Relaxed structures from a DFT study of the bcc Mo(110) / 9 atomic planes of O-terminated monoclinic MoO2(010) / hcp Ru(0001) junction

They can include metastable forms and reference structures, such as a clean host or a free molecule. Learned potentials proposed many of the starting structures, and made any amorphous part.

The stack (Mo150O72Ru135), relaxed in r2SCAN under constraints:
357
Lattice="11.5232 0 0 -3.6786 14.4293 0 0 0 41" pbc="T T F"
Mo 9.94 0.314 6.5
Mo 6.774 0.941 6.5
Mo 3.608 1.568 6.5
Mo 0.442 2.196 6.5
Mo 8.799 2.823 6.5
Mo 5.633 3.45 6.5
Mo 2.467 4.078 6.5
Mo -0.699 4.705 6.5
Mo 7.659 5.333 6.5
Mo 4.493 5.96 6.5
Mo 1.327 6.587 6.5
Mo -1.839 7.215 6.5
Mo 6.518 7.842 6.5
Mo 3.352 8.469 6.5
Mo 0.186 9.097 6.5
Mo 8.543 9.724 6.5
Mo 5.377 10.351 6.5
Mo 2.211 10.979 6.5
Mo -0.955 11.606 6.5
Mo 7.402 12.234 6.5
Mo 4.236 12.861 6.5
Mo 1.07 13.488 6.5
Mo -2.096 14.116 6.5
Mo 0 0 8.702
Mo 8.357 0.627 8.702
Mo 5.191 1.255 8.702
Mo 2.025 1.882 8.702
Mo 10.382 2.509 8.702
Mo 7.216 3.137 8.702
Mo 4.05 3.764 8.702
Mo 0.884 4.392 8.702
Mo 9.242 5.019 8.702
Mo 6.076 5.646 8.702
Mo 2.91 6.274 8.702
Mo -0.256 6.901 8.702
Mo 8.101 7.528 8.702
Mo 4.935 8.156 8.702
Mo 1.769 8.783 8.702
Mo -1.397 9.41 8.702
Mo 6.96 10.038 8.702
Mo 3.794 10.665 8.702
Mo 0.628 11.293 8.702
Mo -2.538 11.92 8.702
Mo 5.819 12.547 8.702
Mo 2.653 13.175 8.702
Mo -0.513 13.802 8.702
Mo 9.952 0.319 10.902
Mo 6.799 0.934 10.921
Mo 3.62 1.57 10.888
Mo 0.461 2.193 10.886
Mo 8.817 2.824 10.894
Mo 5.634 3.449 10.907
Mo 2.466 4.089 10.895
Mo -0.698 4.702 10.903
Mo 7.651 5.346 10.895
Mo 4.482 5.956 10.917
Mo 1.316 6.591 10.902
Mo 9.668 7.235 10.908
Mo 6.506 7.849 10.914
Mo 3.343 8.449 10.929
Mo 0.182 9.098 10.898
Mo 8.53 9.734 10.914
Mo 5.374 10.341 10.915
Mo 2.207 10.963 10.916
Mo -0.957 11.603 10.904
Mo 7.394 12.248 10.911
Mo 4.236 12.843 10.919
Mo 1.076 13.485 10.904
Mo -2.094 14.114 10.902
Mo 2.064 1.895 13.045
Mo 0.056 0.015 13.138
Mo 8.385 0.597 13.15
Mo 5.26 1.213 13.11
Mo 10.424 2.49 13.108
Mo 7.24 3.167 13.079
Mo 4.076 3.725 13.108
Mo 0.854 4.408 13.088
Mo 9.269 5.051 13.108
Mo 6.06 5.683 13.115
Mo -0.323 6.945 13.079
Mo 8.081 7.545 13.141
Mo 1.74 8.74 13.132
Mo -1.46 9.455 13.115
Mo 6.928 10.066 13.124
Mo 3.762 10.622 13.129
Mo 0.607 11.277 13.091
Mo -2.556 11.974 13.104
Mo 5.804 12.557 13.086
Mo 2.68 13.131 13.132
Mo -0.46 13.813 13.079
Mo 2.916 6.216 13.154
Mo 4.897 8.153 13.152
Mo 6.873 1.006 15.223
Mo 3.649 1.551 15.237
Mo 8.789 2.77 15.209
Mo 5.763 3.453 15.203
Mo 1.16 6.568 15.243
Mo -1.98 14.216 15.231
Mo 0.471 2.209 15.263
Mo 2.365 4.013 15.272
Mo -0.798 4.828 15.254
Mo 7.682 5.288 15.267
Mo 4.556 5.84 15.319
Mo 6.416 7.808 15.346
Mo 0.079 9.101 15.262
Mo 8.473 9.897 15.256
Mo 5.394 10.313 15.291
Mo 2.318 10.867 15.286
Mo -0.977 11.654 15.268
Mo 1.185 13.372 15.301
Mo 9.544 7.399 15.393
Mo 3.251 8.374 15.414
Mo 7.362 12.444 15.415
Mo 4.358 12.688 15.397
O 5.841 13.617 16.283
O 10.65 1.958 16.663
O 5.071 2.152 16.701
O 9.051 4.281 16.667
O 7.864 6.82 16.709
O 2.652 14.036 16.7
O -3.208 13.823 16.773
O 3.492 4.576 16.873
O 2.198 7.093 16.903
O 5.97 9.172 16.923
O 0.332 9.289 17.181
O -1.009 11.703 17.198
Mo -1.621 9.794 17.549
Mo 4.517 0.346 17.622
Mo 1.606 5.177 17.616
Mo 0.265 7.303 17.636
Mo 4.035 9.932 17.558
Mo 2.721 12.115 17.636
Mo 10.301 0.249 17.74
Mo 3.272 2.547 17.674
Mo -2.922 11.957 17.727
Mo 9.038 2.409 17.841
Mo 7.189 5.116 17.804
Mo 5.97 7.29 17.904
O 1.551 3.234 18.517
O -0.155 5.589 18.514
O -1.553 7.954 18.502
O 2.351 10.421 18.549
O 0.929 12.846 18.534
O 2.839 0.832 18.561
O 7.279 3.158 18.594
O 4.234 7.905 18.636
O 8.136 10.304 18.577
O 6.795 12.766 18.62
O 8.596 0.73 18.664
O 5.499 5.565 18.701
O 5.769 0.733 19.087
O 0.038 0.799 19.09
O 10.288 3.24 19.146
O 8.539 5.577 19.114
O 5.295 10.346 19.143
O 3.937 12.81 19.109
O 4.434 3.193 19.223
O 2.68 5.548 19.223
O -1.914 12.894 19.23
O 1.345 8.004 19.282
O 7.171 8.006 19.256
O -0.561 10.355 19.287
Mo 0.518 2.514 20.019
Mo 8.969 7.3 20.031
Mo 5.693 12.04 20.032
Mo -0.075 12.119 19.989
Mo 7.4 0.188 20.133
Mo 1.686 0.259 20.139
Mo 6.156 2.393 20.083
Mo -1.293 5.089 20.085
Mo 3.119 7.242 20.113
Mo 1.166 9.833 20.117
Mo 4.305 5.013 20.244
Mo 6.969 9.866 20.187
O -0.179 13.946 20.836
O 0.438 4.298 20.923
O 6.123 4.301 20.94
O -0.85 6.82 20.944
O 3.017 9.119 20.909
O 8.848 9.127 20.923
O 1.634 11.576 20.874
O 5.533 13.933 20.944
O 7.894 1.895 20.968
O 2.182 1.962 20.998
O 7.382 11.585 21.018
O 4.781 6.739 21.125
O 10.804 1.958 21.507
O 9.078 4.354 21.501
O 5.04 1.864 21.617
O 7.737 6.757 21.58
O 0.15 9.186 21.591
O -1.234 11.617 21.589
O 4.489 11.6 21.577
O 2.662 13.909 21.625
O -3.12 14 21.596
O 3.272 4.294 21.737
O 1.967 6.748 21.684
O 5.894 9.141 21.654
Mo 10.307 0.268 22.39
Mo 9.097 2.507 22.432
Mo 7.304 4.992 22.353
Mo 4.027 9.896 22.406
Mo -1.638 9.905 22.481
Mo 4.593 0.131 22.552
Mo 3.31 2.324 22.603
Mo 1.526 5.067 22.645
Mo 6.05 7.191 22.602
Mo 0.231 7.274 22.558
Mo -2.934 12.099 22.583
Mo 2.727 12.052 22.571
O 2.702 0.395 23.041
O 7.24 3.12 23.015
O 2.137 10.223 23.018
O -0.425 5.476 23.078
O 8.013 10.236 23.1
O 0.79 12.588 23.078
O -1.59 7.986 23.22
O 6.654 12.828 23.152
O 8.52 0.775 23.296
O 1.41 3.01 23.273
O 5.53 5.29 23.301
O 4.15 8.009 23.303
Ru -0.401 8.799 24.692
Ru 9.559 1.832 24.814
Ru 6.896 5.672 24.81
Ru 1.577 13.161 24.809
Ru 7.341 0.272 24.942
Ru 4.957 1.406 24.919
Ru 4.677 4.028 24.929
Ru 9.278 4.5 24.914
Ru 2.335 5.127 24.938
Ru -0.074 6.158 24.941
Ru 4.271 9.339 24.902
Ru -0.584 11.523 24.87
Ru 3.947 11.971 24.937
Ru 0.385 0.78 25.028
Ru 2.535 2.493 24.992
Ru 7.114 2.973 24.999
Ru 0.13 3.438 24.981
Ru 4.392 6.729 25.043
Ru 8.996 7.233 24.962
Ru 1.996 7.738 24.995
Ru 6.616 8.293 24.99
Ru 8.707 9.941 24.984
Ru 1.812 10.394 24.976
Ru 6.322 10.971 25.031
Ru -2.981 12.628 24.974
Ru 6.165 13.554 24.991
Ru -0.877 14.25 24.976
Ru 6.485 1.526 27.025
Ru -0.477 2.079 27.043
Ru 8.654 3.147 27.017
Ru 8.389 5.813 27.016
Ru -0.985 7.418 27.048
Ru 8.148 8.474 27.049
Ru 1.152 9.027 27.025
Ru -1.206 10.125 27.035
Ru 0.909 11.694 27.046
Ru -1.466 12.753 27.031
Ru 3.08 13.301 27.022
Ru 0.676 14.388 27.045
Ru 8.876 0.45 27.092
Ru 1.941 1.013 27.094
Ru 4.097 2.637 27.078
Ru 1.654 3.708 27.135
Ru 6.231 4.222 27.054
Ru -0.757 4.716 27.077
Ru 3.843 5.262 27.101
Ru 1.431 6.363 27.064
Ru 5.981 6.911 27.08
Ru 3.56 7.939 27.121
Ru 5.737 9.575 27.086
Ru 3.321 10.623 27.054
Ru 7.882 11.173 27.104
Ru 5.469 12.223 27.093
Ru 7.623 13.856 27.102
Ru 7.368 0.287 29.23
Ru 0.42 0.825 29.229
Ru 4.977 1.358 29.21
Ru 9.528 1.885 29.19
Ru 2.567 2.429 29.223
Ru 7.126 2.957 29.217
Ru 0.147 3.495 29.237
Ru 4.726 4.03 29.237
Ru 9.272 4.557 29.227
Ru 2.316 5.105 29.232
Ru 6.879 5.632 29.184
Ru -0.102 6.164 29.213
Ru 4.462 6.697 29.236
Ru 9.018 7.232 29.232
Ru 2.043 7.779 29.236
Ru 6.626 8.307 29.225
Ru -0.352 8.84 29.182
Ru 4.207 9.374 29.208
Ru 8.775 9.905 29.217
Ru 1.793 10.442 29.228
Ru 6.364 10.975 29.231
Ru -0.601 11.512 29.223
Ru 3.95 12.036 29.224
Ru -2.998 12.59 29.214
Ru 1.552 13.112 29.181
Ru 6.099 13.643 29.235
Ru -0.854 14.178 29.223
Ru 8.904 0.477 31.361
Ru 1.939 1.012 31.361
Ru 6.498 1.546 31.361
Ru -0.467 2.08 31.361
Ru 4.091 2.615 31.361
Ru 8.65 3.149 31.361
Ru 1.685 3.684 31.361
Ru 6.243 4.218 31.361
Ru -0.721 4.753 31.361
Ru 3.837 5.287 31.361
Ru 8.395 5.821 31.361
Ru 1.431 6.356 31.361
Ru 5.989 6.89 31.361
Ru -0.976 7.425 31.361
Ru 3.583 7.959 31.361
Ru 8.141 8.493 31.361
Ru 1.176 9.028 31.361
Ru 5.735 9.562 31.361
Ru -1.23 10.097 31.361
Ru 3.328 10.631 31.361
Ru 7.887 11.166 31.361
Ru 0.922 11.7 31.361
Ru 5.48 12.234 31.361
Ru -1.485 12.769 31.361
Ru 3.074 13.303 31.361
Ru 7.632 13.838 31.361
Ru 0.667 14.372 31.361
Ru 7.381 0.29 33.508
Ru 0.416 0.824 33.508
Ru 4.974 1.358 33.508
Ru 9.533 1.893 33.508
Ru 2.568 2.427 33.508
Ru 7.126 2.962 33.508
Ru 0.161 3.496 33.508
Ru 4.72 4.03 33.508
Ru 9.278 4.565 33.508
Ru 2.313 5.099 33.508
Ru 6.872 5.634 33.508
Ru -0.093 6.168 33.508
Ru 4.465 6.703 33.508
Ru 9.024 7.237 33.508
Ru 2.059 7.771 33.508
Ru 6.617 8.306 33.508
Ru -0.347 8.84 33.508
Ru 4.211 9.375 33.508
Ru 8.769 9.909 33.508
Ru 1.805 10.444 33.508
Ru 6.363 10.978 33.508
Ru -0.602 11.512 33.508
Ru 3.956 12.047 33.508
Ru -3.008 12.581 33.508
Ru 1.55 13.116 33.508
Ru 6.108 13.65 33.508
Ru -0.856 14.184 33.508

The stack (Mo151O72Ru133), relaxed in r2SCAN under constraints:
356
Lattice="11.5232 0 0 -3.6786 14.4293 0 0 0 41" pbc="T T F"
Mo 9.94 0.314 6.5
Mo 6.774 0.941 6.5
Mo 3.608 1.568 6.5
Mo 0.442 2.196 6.5
Mo 8.799 2.823 6.5
Mo 5.633 3.45 6.5
Mo 2.467 4.078 6.5
Mo -0.699 4.705 6.5
Mo 7.659 5.333 6.5
Mo 4.493 5.96 6.5
Mo 1.327 6.587 6.5
Mo -1.839 7.215 6.5
Mo 6.518 7.842 6.5
Mo 3.352 8.469 6.5
Mo 0.186 9.097 6.5
Mo 8.543 9.724 6.5
Mo 5.377 10.351 6.5
Mo 2.211 10.979 6.5
Mo -0.955 11.606 6.5
Mo 7.402 12.234 6.5
Mo 4.236 12.861 6.5
Mo 1.07 13.488 6.5
Mo -2.096 14.116 6.5
Mo 0 0 8.702
Mo 8.357 0.627 8.702
Mo 5.191 1.255 8.702
Mo 2.025 1.882 8.702
Mo 10.382 2.509 8.702
Mo 7.216 3.137 8.702
Mo 4.05 3.764 8.702
Mo 0.884 4.392 8.702
Mo 9.242 5.019 8.702
Mo 6.076 5.646 8.702
Mo 2.91 6.274 8.702
Mo -0.256 6.901 8.702
Mo 8.101 7.528 8.702
Mo 4.935 8.156 8.702
Mo 1.769 8.783 8.702
Mo -1.397 9.41 8.702
Mo 6.96 10.038 8.702
Mo 3.794 10.665 8.702
Mo 0.628 11.293 8.702
Mo -2.538 11.92 8.702
Mo 5.819 12.547 8.702
Mo 2.653 13.175 8.702
Mo -0.513 13.802 8.702
Mo 9.949 0.325 10.907
Mo 6.782 0.933 10.904
Mo 3.61 1.558 10.892
Mo 0.45 2.189 10.895
Mo 8.81 2.825 10.895
Mo 5.626 3.448 10.902
Mo 2.462 4.08 10.893
Mo -0.697 4.712 10.888
Mo 7.652 5.347 10.891
Mo 4.483 5.956 10.912
Mo 1.322 6.597 10.892
Mo -1.843 7.237 10.904
Mo 6.516 7.848 10.911
Mo 3.353 8.451 10.925
Mo 0.194 9.1 10.899
Mo 8.544 9.741 10.909
Mo 5.383 10.344 10.923
Mo 2.213 10.957 10.922
Mo -0.946 11.603 10.909
Mo 7.4 12.253 10.926
Mo 4.242 12.842 10.926
Mo 1.079 13.474 10.907
Mo -2.089 14.116 10.906
Mo 8.339 0.596 13.135
Mo 5.227 1.197 13.108
Mo 2.027 1.906 13.082
Mo 10.404 2.548 13.098
Mo 7.196 3.172 13.069
Mo 4.067 3.715 13.1
Mo 0.858 4.433 13.062
Mo 9.265 5.068 13.094
Mo 6.061 5.69 13.116
Mo 2.931 6.218 13.14
Mo -0.301 6.938 13.076
Mo 8.103 7.556 13.116
Mo 1.762 8.726 13.136
Mo -1.426 9.44 13.121
Mo 6.954 10.06 13.127
Mo 3.784 10.615 13.138
Mo 0.619 11.261 13.11
Mo -2.539 11.957 13.117
Mo 5.82 12.566 13.126
Mo 2.668 13.119 13.127
Mo -0.481 13.795 13.107
Mo 0.036 0.011 13.168
Mo 4.915 8.156 13.157
Mo 6.822 0.964 15.238
Mo 0.503 2.328 15.236
Mo 8.731 2.844 15.168
Mo 5.718 3.453 15.196
Mo 7.657 5.343 15.224
Mo -1.964 14.191 15.237
Mo 9.875 0.52 15.302
Mo 3.67 1.508 15.268
Mo 2.45 4.023 15.255
Mo -0.785 4.801 15.273
Mo 4.525 5.835 15.317
Mo 1.195 6.536 15.256
Mo 6.487 7.805 15.326
Mo 0.129 9.056 15.291
Mo 8.541 9.847 15.271
Mo 5.458 10.285 15.292
Mo 2.354 10.837 15.307
Mo -0.93 11.614 15.313
Mo 1.185 13.353 15.328
Mo 9.602 7.372 15.402
Mo 3.287 8.33 15.424
Mo 7.499 12.297 15.42
Mo 4.279 12.628 15.425
O 5.883 13.307 16.472
O 9.1 4.248 16.649
O 5.114 2.083 16.705
O 7.92 6.794 16.727
O 2.653 13.973 16.73
O 11.018 1.715 16.868
O 3.52 4.492 16.907
O 2.231 7.003 16.928
O 6.001 9.131 16.935
O -3.076 13.655 16.86
O 0.404 9.206 17.214
O -0.917 11.599 17.247
Mo 4.081 9.867 17.535
Mo 1.631 5.076 17.628
Mo -1.54 9.683 17.607
Mo 4.552 0.282 17.69
Mo 9.195 2.262 17.728
Mo 3.317 2.464 17.736
Mo 0.304 7.217 17.679
Mo 2.789 12.074 17.703
Mo 10.445 0.071 17.846
Mo 7.269 5.038 17.751
Mo -2.823 11.824 17.774
Mo 6.043 7.221 17.872
O 7.403 3.051 18.492
O -0.128 5.496 18.537
O 8.695 0.619 18.621
O 1.6 3.137 18.575
O 5.567 5.493 18.635
O -1.502 7.859 18.578
O 4.293 7.853 18.612
O 2.415 10.367 18.579
O 0.969 12.794 18.61
O 2.904 0.758 18.661
O 8.224 10.187 18.657
O 6.964 12.595 18.71
O 5.881 0.677 19.084
O 10.331 3.127 19.149
O 8.584 5.454 19.117
O 4.044 12.71 19.114
O 0.112 0.64 19.231
O 4.533 3.131 19.196
O 2.736 5.479 19.218
O 5.372 10.252 19.178
O 1.405 7.937 19.297
O 7.21 7.887 19.283
O -0.52 10.278 19.34
O -1.817 12.804 19.326
Mo 6.311 2.38 20.005
Mo 7.508 0.105 20.129
Mo 0.553 2.391 20.093
Mo 10.253 4.955 20.107
Mo 8.982 7.147 20.085
Mo 3.198 7.166 20.066
Mo 1.253 9.802 20.116
Mo 5.805 11.922 20.073
Mo -0.015 12.022 20.058
Mo 4.415 4.949 20.206
Mo 7.034 9.749 20.221
Mo 1.741 0.134 20.284
O 6.254 4.199 20.837
O 8.036 1.835 20.875
O 0.484 4.256 20.934
O -0.79 6.659 20.949
O 3.088 9.072 20.932
O 5.644 13.772 20.938
O 8.81 9.027 21
O 1.7 11.525 20.963
O -0.089 13.863 20.968
O 2.22 1.881 21.052
O 4.87 6.665 21.088
O 7.416 11.45 21.176
O 5.151 1.839 21.564
O 10.877 1.854 21.57
O 9.142 4.199 21.578
O 7.822 6.571 21.604
O 0.197 9.124 21.601
O 4.583 11.404 21.59
O 2.778 13.845 21.566
O 3.337 4.261 21.658
O 2.04 6.73 21.661
O 5.976 9.015 21.717
O -1.223 11.515 21.693
O -3.034 13.856 21.729
Mo 4.096 9.683 22.399
Mo 4.716 0.142 22.477
Mo 10.361 0.152 22.48
Mo 9.117 2.34 22.515
Mo 7.403 4.847 22.545
Mo 1.566 5.018 22.535
Mo 0.276 7.276 22.538
Mo -1.564 9.726 22.468
Mo 2.909 11.926 22.546
Mo 3.466 2.367 22.59
Mo 6.128 7.044 22.593
Mo -2.898 11.875 22.74
O 8.466 0.524 23
O 7.209 2.887 23.05
O -1.625 7.788 22.994
O 1.509 3.114 23.115
O 5.524 5.109 23.056
O 2.215 10.148 23.07
O 2.843 0.519 23.155
O 1.14 12.68 23.243
O -0.274 5.474 23.284
O 4.347 8.034 23.438
O 8.158 10.033 23.483
O 6.579 12.694 23.465
Ru 2.483 13.395 24.731
Ru 8.066 3.334 24.791
Ru 0.863 6.446 24.807
Ru 0.542 9.153 24.843
Ru 5.89 1.72 24.872
Ru 10.437 2.139 24.917
Ru 10.121 4.9 24.919
Ru 7.76 6.093 24.884
Ru 7.463 8.624 24.889
Ru -1.85 10.341 24.883
Ru 2.805 10.74 24.883
Ru 4.892 12.365 24.855
Ru 7.091 13.971 24.926
Ru 3.662 0.129 24.981
Ru 8.288 0.591 24.965
Ru 1.302 1.166 25
Ru 3.523 2.841 24.961
Ru 1.127 3.764 24.981
Ru 5.602 4.465 24.971
Ru 3.172 5.392 24.998
Ru 5.344 7.097 25.029
Ru -1.658 7.635 24.984
Ru 2.887 8.051 24.951
Ru 0.29 11.851 24.957
Ru -2.096 12.953 24.955
Ru 5.283 0.319 27.02
Ru 9.811 0.815 27.026
Ru 7.403 1.892 27.018
Ru 5.025 2.949 27.036
Ru 9.57 3.498 27.007
Ru 7.164 4.587 27.032
Ru 9.288 6.156 27.005
Ru 2.322 6.704 27.016
Ru -0.077 7.787 27.008
Ru 9.018 8.876 27.041
Ru 2.052 9.343 27.033
Ru -0.327 10.44 27.012
Ru 4.295 10.979 27.003
Ru 1.848 12.031 27.001
Ru -0.55 13.094 27.044
Ru 3.969 13.619 26.959
Ru 2.847 1.371 27.091
Ru 0.425 2.411 27.069
Ru 2.582 4.043 27.099
Ru 0.15 5.083 27.069
Ru 4.74 5.627 27.087
Ru 6.885 7.262 27.06
Ru 4.463 8.357 27.084
Ru 6.622 9.919 27.071
Ru -2.767 11.555 27.056
Ru 6.382 12.533 27.088
Ru -2.967 14.197 27.058
Ru 2.469 13.459 29.141
Ru 3.741 0.098 29.195
Ru 8.284 0.631 29.2
Ru 1.328 1.171 29.205
Ru 5.892 1.705 29.204
Ru 10.439 2.228 29.202
Ru 3.491 2.783 29.196
Ru 8.041 3.307 29.157
Ru 1.058 3.838 29.21
Ru 5.635 4.375 29.197
Ru 10.174 4.913 29.209
Ru 3.223 5.453 29.207
Ru 7.782 5.988 29.18
Ru 0.811 6.513 29.167
Ru 5.365 7.061 29.198
Ru -1.596 7.585 29.187
Ru 2.958 8.121 29.207
Ru 7.526 8.662 29.194
Ru 0.558 9.186 29.194
Ru 5.122 9.728 29.2
Ru -1.839 10.259 29.168
Ru 2.722 10.79 29.172
Ru 7.271 11.316 29.192
Ru 0.314 11.852 29.2
Ru 4.855 12.396 29.199
Ru -2.09 12.927 29.191
Ru 7.013 13.988 29.186
Ru 5.257 0.291 31.333
Ru 9.816 0.826 31.333
Ru 2.851 1.36 31.333
Ru 7.409 1.895 31.333
Ru 0.445 2.429 31.333
Ru 5.003 2.963 31.333
Ru 9.561 3.498 31.333
Ru 2.597 4.032 31.333
Ru 7.155 4.567 31.333
Ru 0.19 5.101 31.333
Ru 4.749 5.635 31.333
Ru 9.307 6.17 31.333
Ru 2.342 6.704 31.333
Ru 6.901 7.239 31.333
Ru -0.064 7.773 31.333
Ru 4.494 8.308 31.333
Ru 9.053 8.842 31.333
Ru 2.088 9.376 31.333
Ru 6.646 9.911 31.333
Ru -0.319 10.445 31.333
Ru 4.24 10.98 31.333
Ru -2.725 11.514 31.333
Ru 1.833 12.049 31.333
Ru 6.392 12.583 31.333
Ru -0.573 13.117 31.333
Ru 3.985 13.652 31.333
Ru -2.979 14.186 31.333
Ru 3.734 0.104 33.48
Ru 8.292 0.638 33.48
Ru 1.327 1.173 33.48
Ru 5.886 1.707 33.48
Ru 10.444 2.241 33.48
Ru 3.479 2.776 33.48
Ru 8.038 3.31 33.48
Ru 1.073 3.845 33.48
Ru 5.631 4.379 33.48
Ru 10.19 4.913 33.48
Ru 3.225 5.448 33.48
Ru 7.783 5.982 33.48
Ru 0.819 6.517 33.48
Ru 5.377 7.051 33.48
Ru -1.588 7.586 33.48
Ru 2.971 8.12 33.48
Ru 7.529 8.654 33.48
Ru 0.564 9.189 33.48
Ru 5.123 9.723 33.48
Ru -1.842 10.258 33.48
Ru 2.716 10.792 33.48
Ru 7.274 11.326 33.48
Ru 0.31 11.861 33.48
Ru 4.868 12.395 33.48
Ru -2.097 12.93 33.48
Ru 2.462 13.464 33.48
Ru 7.02 13.999 33.48
